Relaxed structures from a DFT study of the reaction N-SiH(NMe2)2* + NH2 → N-Si(NMe2)2* + NH3 (hydrogen abstraction by a radical; following N-H* + SiH(NMe2)3 → N-SiH(NMe2)2* + HNMe2; the grafted Si is bonded to one NH of the surface) on β-Si3N4(0001) with 6.0 NH2 and 6.0 NH per nm²

They can include metastable forms, forms that only their symmetry keeps from distorting, and reference structures, such as a clean host or a free molecule. Many lattices were held, and may come from another functional. Learned potentials proposed many of the starting structures, and made any amorphous part.

A slab (4 C, 57 H, 71 N and 46 Si atoms), relaxed in r2SCAN+rVV10 with the first 60 atoms held:
178
Lattice="13.1581 0 0 -6.5791 11.3953 0 0 0 25" pbc="T T F"
H 10.907 0.976 6
H 6.859 1.361 6
H 1.971 1.461 6
H 4.328 4.775 6
H 0.28 5.159 6
H 8.55 5.26 6
H -2.251 8.573 6
H 6.859 8.958 6
H 1.971 9.058 6
H 4.546 1.866 6.36
H -0.657 2.727 6.36
H 9.269 3.005 6.359
H -2.033 5.664 6.36
H 5.922 6.525 6.36
H 2.689 6.803 6.359
H 4.546 9.463 6.36
H -0.657 10.323 6.36
H -3.89 10.602 6.359
N 8.772 0 7.197
Si 10.487 0.212 7.197
Si 7.731 1.379 7.197
Si 1.52 2.207 7.197
N -0.203 2.392 7.197
N 4.609 2.426 7.197
N 8.752 2.779 7.197
N 2.193 3.798 7.197
Si 3.908 4.011 7.197
Si 1.152 5.177 7.197
Si 8.099 6.006 7.197
N -1.97 6.225 7.197
N 6.376 6.191 7.197
N 2.173 6.577 7.197
N -4.386 7.597 7.197
Si -2.672 7.809 7.197
Si 7.731 8.975 7.197
Si 1.52 9.804 7.197
N -0.203 9.989 7.197
N 4.609 10.023 7.197
N -4.406 10.375 7.197
N 4.386 0 8.649
N 10.985 1.02 8.649
N 1.97 1.372 8.649
N 6.783 1.406 8.649
Si 5.059 1.591 8.649
Si -1.152 2.42 8.649
Si 9.251 3.586 8.649
N -2.193 3.799 8.649
N 4.406 4.818 8.649
N 0.203 5.205 8.649
N 8.549 5.171 8.649
Si -1.52 5.389 8.649
Si 5.427 6.218 8.649
Si 2.672 7.384 8.649
N 4.386 7.597 8.649
N -2.173 8.617 8.649
N 1.97 8.969 8.649
N 6.782 9.003 8.649
Si 5.059 9.188 8.649
Si -1.152 10.017 8.649
Si -3.908 11.183 8.649
Si 10.493 0.201 10.1
Si 7.739 1.388 10.1
Si 1.506 2.208 10.101
N -0.219 2.393 10.093
N 4.617 2.413 10.093
N 8.76 2.791 10.093
N 2.192 3.799 10.133
Si 3.914 3.998 10.1
Si 1.158 5.19 10.103
Si 8.085 6.006 10.101
N -1.962 6.211 10.094
N 6.36 6.191 10.094
N 2.181 6.592 10.096
N -4.386 7.597 10.131
Si -2.665 7.796 10.1
Si 7.738 8.987 10.101
Si 1.506 9.802 10.106
N -0.219 9.985 10.094
N 4.616 10.009 10.095
N -4.401 10.39 10.094
N 2.194 11.393 10.131
N 6.796 1.415 11.549
N 10.991 1.003 11.552
N 1.952 1.376 11.555
Si 5.079 1.583 11.552
Si -1.163 2.41 11.554
Si 9.243 3.599 11.556
N 10.963 3.798 11.647
N 4.411 4.802 11.553
N 0.215 5.223 11.559
N 8.529 5.174 11.555
Si -1.507 5.385 11.557
Si 5.416 6.207 11.554
Si 2.668 7.402 11.557
N -2.17 8.598 11.553
N 1.948 8.971 11.567
N 6.793 9.017 11.555
Si 5.075 9.187 11.556
Si -1.165 10.004 11.552
Si -3.914 11.198 11.555
N -2.195 11.393 11.642
N 4.386 7.599 11.651
N -0.151 2.432 12.932
N 4.566 2.447 12.93
N 8.741 2.727 12.938
N -2.024 6.249 12.937
N 6.419 6.218 12.936
N 2.187 6.518 12.943
N -0.162 10.023 12.935
N 4.561 10.058 12.936
N -4.407 10.321 12.937
Si 10.474 0.239 13.018
Si 7.715 1.363 13.021
Si 1.541 2.21 13.018
Si 3.904 4.015 13.012
Si 1.147 5.159 13.02
Si 8.113 6.004 13.018
Si -2.69 7.821 13.012
Si 7.72 8.96 13.018
Si 1.531 9.814 13.03
N 8.772 0.001 13.182
N 2.199 3.799 13.184
N 8.765 7.594 13.181
H 4.169 1.815 13.625
H 9.498 2.675 13.623
H -0.49 3.112 13.614
H -2.446 5.615 13.618
H 2.974 6.42 13.587
H 6.081 6.899 13.618
H 4.195 9.421 13.641
H -3.647 10.268 13.616
H -0.5 10.718 13.603
N 10.918 1.168 14.402
N 6.724 1.263 14.418
N 2.099 1.372 14.423
N 4.36 4.912 14.416
N 0.146 5.101 14.426
N 8.674 5.174 14.425
H 1.753 7.969 14.396
N -2.246 8.736 14.406
N 6.715 8.892 14.427
H 1.784 0.418 14.542
H 11.9 1.384 14.51
H 5.346 5.107 14.535
H -0.527 5.849 14.54
H -1.266 8.973 14.493
N 1.971 8.962 14.471
H 8.372 4.218 14.559
H 6.079 9.664 14.578
H 6.079 2.001 14.655
H 7.137 0.792 15.214
H 10.521 0.815 15.264
H 2.011 1.898 15.283
H 3.94 4.579 15.275
H 0.65 4.928 15.286
H 8.617 5.708 15.282
H -2.631 8.403 15.28
H 7.217 8.665 15.276
H 3.45 7.014 15.644
Si 2.278 9.552 16.044
H 3.51 10.391 16.055
H -0.402 9.178 16.388
H -1.006 10.845 16.467
C 3.222 7.028 16.71
N 1.088 10.613 16.701
C -0.272 10.142 16.886
H 2.707 6.085 16.955
N 2.408 8.169 17.064
H 9.02 0.685 17.339
H 7.326 1.204 17.331
H 4.184 7.022 17.251
C 7.997 0.356 17.534
H -0.51 9.997 17.952
C 2.183 8.261 18.49
H 7.91 0.127 18.609
H 1.569 9.131 18.727
H 1.659 7.367 18.858
H 3.125 8.343 19.057

A slab (4 C, 57 H, 71 N and 46 Si atoms), relaxed in r2SCAN+rVV10 with the first 60 atoms held:
178
Lattice="13.1581 0 0 -6.5791 11.3953 0 0 0 25" pbc="T T F"
H 10.907 0.976 6
H 6.859 1.361 6
H 1.971 1.461 6
H 4.328 4.775 6
H 0.28 5.159 6
H 8.55 5.26 6
H -2.251 8.573 6
H 6.859 8.958 6
H 1.971 9.058 6
H 4.546 1.866 6.36
H -0.657 2.727 6.36
H 9.269 3.005 6.359
H -2.033 5.664 6.36
H 5.922 6.525 6.36
H 2.689 6.803 6.359
H 4.546 9.463 6.36
H -0.657 10.323 6.36
H -3.89 10.602 6.359
N 8.772 0 7.197
Si 10.487 0.212 7.197
Si 7.731 1.379 7.197
Si 1.52 2.207 7.197
N -0.203 2.392 7.197
N 4.609 2.426 7.197
N 8.752 2.779 7.197
N 2.193 3.798 7.197
Si 3.908 4.011 7.197
Si 1.152 5.177 7.197
Si 8.099 6.006 7.197
N -1.97 6.225 7.197
N 6.376 6.191 7.197
N 2.173 6.577 7.197
N -4.386 7.597 7.197
Si -2.672 7.809 7.197
Si 7.731 8.975 7.197
Si 1.52 9.804 7.197
N -0.203 9.989 7.197
N 4.609 10.023 7.197
N -4.406 10.375 7.197
N 4.386 0 8.649
N 10.985 1.02 8.649
N 1.97 1.372 8.649
N 6.783 1.406 8.649
Si 5.059 1.591 8.649
Si -1.152 2.42 8.649
Si 9.251 3.586 8.649
N -2.193 3.799 8.649
N 4.406 4.818 8.649
N 0.203 5.205 8.649
N 8.549 5.171 8.649
Si -1.52 5.389 8.649
Si 5.427 6.218 8.649
Si 2.672 7.384 8.649
N 4.386 7.597 8.649
N -2.173 8.617 8.649
N 1.97 8.969 8.649
N 6.782 9.003 8.649
Si 5.059 9.188 8.649
Si -1.152 10.017 8.649
Si -3.908 11.183 8.649
Si 10.492 0.2 10.101
Si 7.739 1.388 10.101
Si 1.505 2.209 10.101
N -0.22 2.392 10.095
N 4.618 2.414 10.094
N 8.761 2.791 10.094
N 2.192 3.8 10.131
Si 3.913 3.998 10.1
Si 1.158 5.19 10.102
Si 8.086 6.006 10.101
N -1.962 6.211 10.095
N 6.36 6.189 10.094
N 2.181 6.591 10.096
N -4.385 7.597 10.13
Si -2.664 7.797 10.1
Si 7.739 8.986 10.099
Si 1.506 9.801 10.107
N -0.218 9.988 10.093
N 4.615 10.008 10.096
N -4.4 10.389 10.092
N 2.193 11.392 10.132
N 4.386 0.002 11.639
N 10.989 1.001 11.554
N 1.952 1.377 11.553
N 6.797 1.42 11.554
Si 5.078 1.586 11.553
Si -1.164 2.407 11.557
Si 9.245 3.6 11.556
N -2.193 3.798 11.649
N 4.412 4.8 11.556
N 0.215 5.221 11.557
N 8.53 5.173 11.555
Si -1.506 5.386 11.558
Si 5.417 6.205 11.556
Si 2.668 7.399 11.558
N -2.166 8.601 11.552
N 1.945 8.968 11.568
N 6.794 9.014 11.551
Si 5.075 9.183 11.556
Si -1.163 10.009 11.552
Si -3.911 11.201 11.551
N 4.387 7.595 11.651
N -0.157 2.416 12.937
N 4.568 2.447 12.938
N 8.751 2.726 12.938
N 6.42 6.217 12.94
N -2.018 6.254 12.94
N 2.189 6.51 12.943
N -0.161 10.032 12.933
N 4.57 10.053 12.938
N -4.403 10.325 12.931
Si 10.478 0.229 13.02
Si 7.724 1.362 13.02
Si 1.537 2.204 13.018
Si 3.9 4.015 13.014
Si 1.145 5.151 13.017
Si 8.115 6.007 13.016
Si -2.686 7.828 13.012
Si 7.727 8.964 13.009
Si 1.531 9.813 13.033
N 8.775 -0.001 13.174
N 2.196 3.793 13.179
N 8.77 7.597 13.173
H 4.149 1.812 13.619
H 9.511 2.676 13.62
H -0.499 3.085 13.628
H -2.453 5.622 13.615
H 2.978 6.405 13.586
H 6.088 6.906 13.617
H -3.643 10.268 13.611
H -0.494 10.725 13.606
H 4.24 9.428 13.672
H 1.802 7.936 14.312
N 10.904 1.133 14.426
N 6.729 1.279 14.427
N 2.104 1.374 14.423
N 4.338 4.923 14.421
N 0.141 5.085 14.42
N 8.681 5.178 14.423
N -2.262 8.757 14.404
N 6.741 8.894 14.424
H 5.32 5.133 14.542
H -0.548 5.818 14.527
N 1.963 8.936 14.456
H -1.292 9.022 14.506
H 1.797 0.419 14.553
H 11.884 1.32 14.59
H 6.066 2.024 14.59
H 8.377 4.222 14.556
H 6.064 9.627 14.587
H 10.436 0.816 15.266
H 7.217 1.009 15.272
H 2.035 1.908 15.279
H 3.926 4.576 15.279
H 0.643 4.924 15.285
H 8.621 5.711 15.28
H -2.651 8.425 15.277
H 7.264 8.686 15.265
H -0.056 7.839 15.783
H 3.932 7.142 15.928
Si 2.363 9.412 16.043
H 2.187 10.888 16.186
H 5.536 7.715 16.367
N 4.015 9.168 16.484
C 4.472 7.796 16.619
C 0.088 7.963 16.857
H 5.818 10.185 16.894
N 1.413 8.47 17.131
H -0.708 8.626 17.238
H 4.339 11.1 17.232
H -0.054 6.98 17.331
C 4.787 10.104 17.269
H 4.33 7.409 17.642
H 4.852 9.807 18.33
C 1.686 8.556 18.552
H 2.695 8.938 18.726
H 1.614 7.567 19.026
H 0.978 9.221 19.073

A slab (4 C, 57 H, 71 N and 46 Si atoms), relaxed in r2SCAN+rVV10 with the first 60 atoms held:
178
Lattice="13.1581 0 0 -6.5791 11.3953 0 0 0 25" pbc="T T F"
H 10.907 0.976 6
H 6.859 1.361 6
H 1.971 1.461 6
H 4.328 4.775 6
H 0.28 5.159 6
H 8.55 5.26 6
H -2.251 8.573 6
H 6.859 8.958 6
H 1.971 9.058 6
H 4.546 1.866 6.36
H -0.657 2.727 6.36
H 9.268 3.005 6.359
H -2.033 5.664 6.36
H 5.922 6.525 6.36
H 2.69 6.803 6.359
H 4.546 9.463 6.36
H -0.657 10.323 6.36
H -3.89 10.602 6.359
N 8.772 0 7.197
Si 10.487 0.212 7.197
Si 7.731 1.378 7.197
Si 1.52 2.207 7.197
N -0.203 2.392 7.197
N 4.609 2.426 7.197
N 8.752 2.779 7.197
N 2.193 3.798 7.197
Si 3.908 4.011 7.197
Si 1.152 5.177 7.197
Si 8.099 6.006 7.197
N -1.97 6.225 7.197
N 6.376 6.19 7.197
N 2.173 6.577 7.197
N -4.386 7.597 7.197
Si -2.672 7.809 7.197
Si 7.731 8.975 7.197
Si 1.52 9.804 7.197
N -0.203 9.989 7.197
N 4.609 10.023 7.197
N -4.406 10.375 7.197
N 4.386 0 8.649
N 10.985 1.02 8.649
N 1.97 1.372 8.649
N 6.782 1.406 8.649
Si 5.059 1.591 8.649
Si -1.152 2.42 8.649
Si 9.251 3.586 8.649
N -2.193 3.798 8.649
N 4.406 4.818 8.649
N 0.203 5.205 8.649
N 8.549 5.171 8.649
Si -1.52 5.39 8.649
Si 5.427 6.218 8.649
Si 2.672 7.384 8.649
N 4.386 7.597 8.649
N -2.173 8.617 8.649
N 1.97 8.969 8.649
N 6.782 9.003 8.649
Si 5.059 9.188 8.649
Si -1.152 10.017 8.649
Si -3.908 11.183 8.649
Si 10.492 0.2 10.102
Si 7.739 1.389 10.101
Si 1.505 2.208 10.102
N -0.22 2.392 10.095
N 4.616 2.413 10.094
N 8.76 2.791 10.094
N 2.192 3.799 10.132
Si 3.913 3.998 10.101
Si 1.159 5.189 10.102
Si 8.086 6.007 10.102
N -1.962 6.211 10.095
N 6.361 6.189 10.094
N 2.183 6.59 10.094
N -4.386 7.597 10.13
Si -2.665 7.797 10.101
Si 7.738 8.988 10.101
Si 1.505 9.801 10.106
N -0.219 9.988 10.095
N 4.617 10.009 10.095
N -4.401 10.39 10.093
N 2.193 11.392 10.131
N 4.384 0.001 11.641
N 10.991 1.001 11.556
N 1.949 1.376 11.556
N 6.793 1.421 11.552
Si 5.076 1.585 11.553
Si -1.164 2.407 11.558
Si 9.247 3.601 11.555
N -2.192 3.799 11.648
N 4.413 4.798 11.556
N 0.217 5.222 11.558
N 8.534 5.175 11.555
Si -1.504 5.386 11.557
Si 5.42 6.204 11.556
Si 2.672 7.399 11.553
N -2.169 8.601 11.553
N 1.947 8.967 11.564
N 6.796 9.019 11.555
Si 5.077 9.185 11.556
Si -1.165 10.007 11.555
Si -3.913 11.2 11.554
N 4.39 7.596 11.651
N -0.159 2.418 12.94
N 4.566 2.446 12.938
N 8.751 2.726 12.935
N 6.426 6.218 12.938
N -2.012 6.254 12.938
N 2.2 6.508 12.941
N -0.165 10.021 12.936
N 4.558 10.051 12.937
N -4.402 10.324 12.936
Si 10.469 0.23 13.019
Si 7.719 1.365 13.016
Si 1.535 2.206 13.021
Si 3.9 4.014 13.015
Si 1.146 5.156 13.018
Si 8.121 6.007 13.018
Si -2.677 7.826 13.017
Si 7.729 8.961 13.014
Si 1.527 9.812 13.026
N 8.766 0.002 13.165
N 2.195 3.794 13.182
N -4.383 7.598 13.179
H 4.154 1.812 13.623
H 9.507 2.677 13.62
H -0.502 3.092 13.627
H -2.429 5.622 13.624
H 2.997 6.383 13.573
H 6.093 6.908 13.614
H 4.153 9.421 13.628
H -3.64 10.276 13.614
H -0.517 10.679 13.632
H 1.912 7.931 14.247
N 10.897 1.125 14.431
N 6.731 1.292 14.429
N 2.1 1.373 14.425
N 4.337 4.93 14.415
N 0.146 5.099 14.425
N 8.683 5.176 14.424
N -2.251 8.73 14.425
N 2.015 8.935 14.432
N 6.726 8.891 14.418
H 5.317 5.144 14.547
H 1.79 0.42 14.556
H 11.875 1.327 14.588
H 6.077 2.046 14.59
H 8.377 4.222 14.558
H -0.516 5.853 14.554
H -1.272 8.903 14.619
H 6.065 9.644 14.559
H 10.436 0.81 15.276
H 7.244 1.047 15.267
H 2.033 1.906 15.283
H 3.899 4.629 15.275
H 0.646 4.899 15.282
H 8.631 5.71 15.281
H -2.742 8.436 15.259
H 7.213 8.662 15.275
H 4.192 7.89 15.395
Si 1.812 9.365 16.075
H 2.003 10.842 16.188
C 4.181 7.913 16.485
H -1.141 7.53 16.682
H -1.608 10.094 16.732
H 4.369 6.89 16.842
H 5.026 8.536 16.825
N 0.267 9.11 16.792
H 0.554 7.038 16.853
N 2.913 8.402 16.984
H -0.207 11.141 16.97
C -0.183 7.785 17.159
C -0.625 10.163 17.219
H -0.323 7.694 18.248
H -0.79 10.131 18.309
C 2.861 8.399 18.433
H 2.962 7.377 18.826
H 1.909 8.804 18.782
H 3.672 9.001 18.874

A slab (4 C, 57 H, 71 N and 46 Si atoms), relaxed in r2SCAN+rVV10 with the first 60 atoms held:
178
Lattice="13.1581 0 0 -6.5791 11.3953 0 0 0 25" pbc="T T F"
H 10.907 0.976 6
H 6.859 1.361 6
H 1.971 1.461 6
H 4.328 4.775 6
H 0.28 5.159 6
H 8.55 5.26 6
H -2.251 8.573 6
H 6.859 8.958 6
H 1.971 9.058 6
H 4.546 1.866 6.36
H -0.657 2.727 6.36
H 9.269 3.005 6.359
H -2.033 5.664 6.36
H 5.922 6.525 6.36
H 2.689 6.803 6.359
H 4.546 9.463 6.36
H -0.657 10.323 6.36
H -3.89 10.602 6.359
N 8.772 0 7.197
Si 10.487 0.212 7.197
Si 7.731 1.379 7.197
Si 1.52 2.207 7.197
N -0.203 2.392 7.197
N 4.609 2.426 7.197
N 8.752 2.779 7.197
N 2.193 3.798 7.197
Si 3.908 4.011 7.197
Si 1.152 5.177 7.197
Si 8.099 6.006 7.197
N -1.97 6.225 7.197
N 6.376 6.191 7.197
N 2.173 6.577 7.197
N -4.386 7.597 7.197
Si -2.672 7.809 7.197
Si 7.731 8.975 7.197
Si 1.52 9.804 7.197
N -0.203 9.989 7.197
N 4.609 10.023 7.197
N -4.406 10.375 7.197
N 4.386 0 8.649
N 10.985 1.02 8.649
N 1.97 1.372 8.649
N 6.783 1.406 8.649
Si 5.059 1.591 8.649
Si -1.152 2.42 8.649
Si 9.251 3.586 8.649
N -2.193 3.799 8.649
N 4.406 4.818 8.649
N 0.203 5.205 8.649
N 8.549 5.171 8.649
Si -1.52 5.389 8.649
Si 5.427 6.218 8.649
Si 2.672 7.384 8.649
N 4.386 7.597 8.649
N -2.173 8.617 8.649
N 1.97 8.969 8.649
N 6.782 9.003 8.649
Si 5.059 9.188 8.649
Si -1.152 10.017 8.649
Si -3.908 11.183 8.649
Si 10.492 0.2 10.102
Si 7.739 1.389 10.101
Si 1.505 2.208 10.102
N -0.22 2.392 10.095
N 4.616 2.414 10.093
N 8.761 2.791 10.094
N 2.193 3.799 10.131
Si 3.914 3.998 10.1
Si 1.159 5.189 10.101
Si 8.086 6.007 10.101
N -1.961 6.211 10.095
N 6.361 6.189 10.094
N 2.183 6.59 10.094
N -4.386 7.597 10.13
Si -2.665 7.797 10.101
Si 7.738 8.988 10.1
Si 1.505 9.801 10.105
N -0.219 9.988 10.094
N 4.617 10.009 10.095
N -4.401 10.39 10.093
N 2.193 11.392 10.131
N 4.382 0.002 11.639
N 10.99 1.001 11.557
N 1.949 1.377 11.556
N 6.793 1.421 11.552
Si 5.076 1.586 11.553
Si -1.164 2.407 11.558
Si 9.247 3.601 11.556
N -2.192 3.799 11.649
N 4.413 4.799 11.556
N 0.217 5.222 11.557
N 8.534 5.175 11.554
Si -1.504 5.387 11.557
Si 5.42 6.204 11.556
Si 2.671 7.398 11.553
N -2.17 8.602 11.551
N 1.946 8.966 11.564
N 6.795 9.019 11.555
Si 5.076 9.184 11.556
Si -1.167 10.008 11.552
Si -3.914 11.201 11.553
N 4.39 7.596 11.651
N -0.159 2.418 12.94
N 4.567 2.447 12.938
N 8.75 2.726 12.936
N 6.426 6.218 12.937
N -2.01 6.257 12.939
N 2.2 6.507 12.94
N -0.168 10.024 12.932
N 4.557 10.05 12.937
N -4.403 10.325 12.935
Si 10.468 0.229 13.02
Si 7.718 1.364 13.017
Si 1.535 2.205 13.02
Si 3.9 4.015 13.015
Si 1.147 5.155 13.017
Si 8.122 6.008 13.017
Si -2.677 7.829 13.017
Si 7.729 8.961 13.013
Si 1.523 9.812 13.024
N 8.765 0 13.167
N 2.195 3.794 13.182
N -4.383 7.598 13.178
H 4.155 1.813 13.624
H 9.505 2.678 13.621
H -0.502 3.091 13.627
H -2.427 5.625 13.624
H 2.996 6.383 13.573
H 6.093 6.907 13.614
H 4.155 9.419 13.628
H -3.639 10.275 13.612
H -0.521 10.68 13.63
H 1.902 7.927 14.24
N 10.897 1.123 14.432
N 6.73 1.29 14.43
N 2.101 1.373 14.425
N 4.337 4.931 14.414
N 0.147 5.097 14.424
N 8.685 5.177 14.423
N -2.256 8.738 14.423
N 1.998 8.931 14.431
N 6.726 8.891 14.418
H 5.316 5.145 14.547
H 1.791 0.419 14.555
H 11.876 1.325 14.586
H 6.077 2.043 14.594
H 8.378 4.223 14.558
H -0.514 5.851 14.557
H -1.279 8.912 14.628
H 6.067 9.645 14.56
H 10.439 0.807 15.277
H 7.239 1.036 15.268
H 2.033 1.906 15.283
H 3.898 4.63 15.275
H 0.646 4.889 15.28
H 8.632 5.711 15.28
H -2.756 8.451 15.254
H 7.213 8.662 15.274
H 4.178 7.916 15.38
Si 1.785 9.351 16.073
H 1.975 10.828 16.2
C 4.171 7.941 16.47
H -1.192 7.529 16.658
H 4.4 6.926 16.827
H 0.502 7.015 16.755
H 4.993 8.596 16.805
N 0.236 9.091 16.78
H -1.631 10.087 16.823
N 2.886 8.38 16.972
H -0.214 11.118 17.044
C -0.217 7.757 17.113
C -0.63 10.136 17.277
H -0.322 7.626 18.202
C 2.829 8.361 18.421
H -0.756 10.068 18.37
H 2.97 7.34 18.804
H 1.86 8.724 18.769
H 3.613 8.991 18.872

A slab (4 C, 59 H, 72 N and 46 Si atoms, net moment 1 μB), relaxed in r2SCAN+rVV10 with the first 60 atoms held:
181
Lattice="13.1581 0 0 -6.5791 11.3953 0 0 0 25" pbc="T T F"
H 10.907 0.976 6
H 6.859 1.361 6
H 1.971 1.461 6
H 4.328 4.775 6
H 0.28 5.159 6
H 8.55 5.26 6
H -2.251 8.573 6
H 6.859 8.958 6
H 1.971 9.058 6
H 4.546 1.866 6.36
H -0.657 2.727 6.36
H 9.268 3.005 6.359
H -2.033 5.664 6.36
H 5.922 6.525 6.36
H 2.69 6.803 6.359
H 4.546 9.463 6.36
H -0.657 10.323 6.36
H -3.89 10.602 6.359
N 8.772 0 7.197
Si 10.487 0.212 7.197
Si 7.731 1.378 7.197
Si 1.52 2.207 7.197
N -0.203 2.392 7.197
N 4.609 2.426 7.197
N 8.752 2.779 7.197
N 2.193 3.798 7.197
Si 3.908 4.011 7.197
Si 1.152 5.177 7.197
Si 8.099 6.006 7.197
N -1.97 6.225 7.197
N 6.376 6.19 7.197
N 2.173 6.577 7.197
N -4.386 7.597 7.197
Si -2.672 7.809 7.197
Si 7.731 8.975 7.197
Si 1.52 9.804 7.197
N -0.203 9.989 7.197
N 4.609 10.023 7.197
N -4.406 10.375 7.197
N 4.386 0 8.649
N 10.985 1.02 8.649
N 1.97 1.372 8.649
N 6.782 1.406 8.649
Si 5.059 1.591 8.649
Si -1.152 2.42 8.649
Si 9.251 3.586 8.649
N -2.193 3.798 8.649
N 4.406 4.818 8.649
N 0.203 5.205 8.649
N 8.549 5.171 8.649
Si -1.52 5.39 8.649
Si 5.427 6.218 8.649
Si 2.672 7.384 8.649
N 4.386 7.597 8.649
N -2.173 8.617 8.649
N 1.97 8.969 8.649
N 6.782 9.003 8.649
Si 5.059 9.188 8.649
Si -1.152 10.017 8.649
Si -3.908 11.183 8.649
Si 10.492 0.2 10.104
Si 7.738 1.388 10.102
Si 1.504 2.208 10.102
N -0.22 2.392 10.096
N 4.616 2.414 10.093
N 8.759 2.791 10.093
N 2.192 3.799 10.131
Si 3.913 3.998 10.101
Si 1.159 5.189 10.102
Si 8.087 6.007 10.102
N -1.961 6.211 10.095
N 6.361 6.19 10.094
N 2.184 6.59 10.095
N -4.386 7.598 10.131
Si -2.664 7.797 10.102
Si 7.738 8.987 10.1
Si 1.505 9.802 10.106
N -0.219 9.988 10.095
N 4.616 10.008 10.096
N -4.401 10.39 10.093
N 2.193 11.392 10.131
N 4.381 0.002 11.639
N 10.99 0.998 11.557
N 1.949 1.376 11.556
N 6.792 1.42 11.553
Si 5.075 1.585 11.552
Si -1.165 2.403 11.559
Si 9.247 3.6 11.553
N -2.191 3.797 11.646
N 4.413 4.799 11.556
N 0.218 5.223 11.558
N 8.535 5.175 11.554
Si -1.504 5.384 11.556
Si 5.42 6.205 11.556
Si 2.672 7.4 11.554
N -2.168 8.6 11.554
N 1.945 8.967 11.567
N 6.796 9.017 11.555
Si 5.077 9.188 11.558
Si -1.167 10.009 11.555
Si -3.914 11.2 11.553
N 4.39 7.598 11.653
N -0.158 2.418 12.939
N 4.563 2.444 12.937
N 8.752 2.727 12.931
N 6.426 6.217 12.938
N -2.012 6.251 12.938
N 2.202 6.508 12.942
N -0.168 10.031 12.937
N 4.564 10.056 12.939
N -4.401 10.322 12.936
Si 10.47 0.234 13.03
Si 7.718 1.366 13.019
Si 1.534 2.206 13.02
Si 3.9 4.014 13.014
Si 1.146 5.156 13.018
Si 8.122 6.004 13.019
Si -2.677 7.823 13.017
Si 7.73 8.959 13.014
Si 1.524 9.818 13.026
N 8.767 0.002 13.166
N 2.195 3.795 13.183
N -4.383 7.595 13.179
H 4.145 1.811 13.621
H 9.508 2.686 13.616
H -0.507 3.082 13.63
H -2.43 5.619 13.622
H 3.001 6.379 13.571
H 6.094 6.906 13.615
H 4.179 9.428 13.641
H -3.638 10.273 13.613
H -0.517 10.688 13.636
H 1.889 7.916 14.218
N 10.885 1.117 14.437
N 6.746 1.312 14.446
N 2.099 1.373 14.425
N 4.339 4.929 14.415
N 0.149 5.105 14.428
N 8.684 5.174 14.425
N -2.249 8.722 14.428
N 1.989 8.918 14.43
N 6.727 8.892 14.421
H 1.79 0.417 14.548
H 6.078 2.067 14.544
H 5.321 5.138 14.542
H 8.382 4.22 14.573
H -0.514 5.858 14.553
H -1.27 8.892 14.624
H 6.081 9.657 14.564
H 11.837 1.364 14.655
H 10.268 1.069 15.236
H 7.339 1.249 15.271
H 2.019 1.902 15.284
H 3.912 4.609 15.275
H 0.654 4.911 15.283
H 8.645 5.713 15.28
H -2.738 8.414 15.26
H 7.222 8.665 15.273
H 4.173 7.874 15.418
Si 1.765 9.317 16.072
H 1.957 10.818 16.22
C 4.172 7.942 16.506
H -0.37 11.068 16.713
H -1.165 7.459 16.786
H 4.986 8.62 16.811
N 0.223 9.057 16.798
H -1.701 9.925 16.827
H 4.409 6.945 16.904
H 0.534 6.996 17.002
N 2.885 8.39 16.997
N 8.829 1.125 17.053
C -0.678 10.126 17.173
C -0.212 7.753 17.253
H 9.641 0.724 17.54
H 8.063 0.956 17.716
H -0.36 7.733 18.345
H -0.721 10.26 18.268
C 2.842 8.446 18.445
H 1.877 8.829 18.785
H 2.987 7.447 18.881
H 3.633 9.097 18.852
